Relaxed structures: Sc2PBr3

In Sc2PBr3, every Br atom was replaced by Cl or I. Each began in the structure of Sc2PBr3, and the atoms and the lattice relaxed within its symmetry.

Sc2PCl3 (P4/mmm), relaxed in PBE (VASP):
{"group": "P4/mmm", "cell": {"a": 5.24, "c": 5.012}, "sites": [["Cl", "1a", 0, 0, 0], ["Cl", "2e", 0, 0.5, 0.5], ["P", "1c", 0.5, 0.5, 0], ["Sc", "2f", 0, 0.5, 0]]}

Sc2PCl3 (P4/mmm), held on the lattice of Sc2PBr3, relaxed in PBE (VASP):
{"group": "P4/mmm", "cell": {"a": 5.38, "c": 5.321}, "sites": [["Cl", "1a", 0, 0, 0], ["Cl", "2e", 0, 0.5, 0.5], ["P", "1c", 0.5, 0.5, 0], ["Sc", "2f", 0, 0.5, 0]]}
